Relaxed structures from a DFT study of a free-standing (100) film of 6 cation layers cut from tetragonal (P42/nmc) ZrO2; indexed on a 3.6 × 3.6 × 5.2 Å cell, bare

They can include metastable forms, forms that only their symmetry keeps from distorting, and reference structures, such as a clean host or a free molecule. Many lattices were held, and may come from another functional. Learned potentials proposed many of the starting structures, and made any amorphous part.

A film (24 O and 12 Zr atoms), relaxed in r2SCAN+rVV10:
36
Lattice="5.2038 0 0 0 7.1895 0 0 0 23.4" pbc="T T F"
O 0.583 1.796 7.006
O 0.583 5.391 7.006
O 3.023 1.797 7.068
O 3.023 5.392 7.068
Zr 1.727 3.594 7.398
Zr 1.727 7.189 7.398
Zr 4.388 1.797 8.549
Zr 4.388 5.392 8.549
O 0.317 3.594 8.827
O 0.317 7.189 8.827
O 3.006 0 8.962
O 3.006 3.594 8.962
O 4.022 1.797 10.708
O 4.022 5.391 10.708
O 1.514 1.797 10.832
O 1.514 5.392 10.832
Zr 2.555 0 11.068
Zr 2.555 3.595 11.068
Zr 0.051 1.797 12.333
Zr 0.051 5.392 12.333
O 1.091 0 12.568
O 1.091 3.594 12.568
O 3.787 0 12.692
O 3.787 3.595 12.692
O 4.802 1.797 14.439
O 4.802 5.392 14.439
O 2.287 1.798 14.573
O 2.287 5.393 14.573
Zr 3.421 0 14.851
Zr 3.421 3.595 14.851
Zr 0.878 1.798 16.003
Zr 0.878 5.392 16.003
O 4.785 0 16.332
O 4.785 3.595 16.332
O 2.021 0.001 16.394
O 2.021 3.595 16.394
